Relaxed crystal structures

Ca2CrO3 (Immm), relaxed in r2SCAN+U:
{"group": "Immm", "cell": {"a": 3.243, "b": 3.822, "c": 12.372}, "sites": [["Ca", "4i", 0, 0, 0.3474], ["Cr", "2a", 0, 0, 0], ["O", "4i", 0, 0, 0.1621], ["O", "2d", 0, 0.5, 0]]}

SrCrO2 (Cmcm), relaxed in r2SCAN+U:
{"group": "Cmcm", "cell": {"a": 3.533, "b": 16.842, "c": 3.947}, "sites": [["Sr", "4c", 0, 0.3277, 0.25], ["Cr", "4c", 0, 0.0614, 0.25], ["O", "4c", 0, 0.1801, 0.25], ["O", "4c", 0, 0.9424, 0.25]]}

SrCrO2 (Cmcm), relaxed in r2SCAN+U:
{"group": "Cmcm", "cell": {"a": 5.757, "b": 8.67, "c": 4.74}, "sites": [["Sr", "4c", 0, 0.3524, 0.25], ["Cr", "4a", 0, 0, 0], ["O", "8g", 0.2348, 0.0972, 0.25]]}
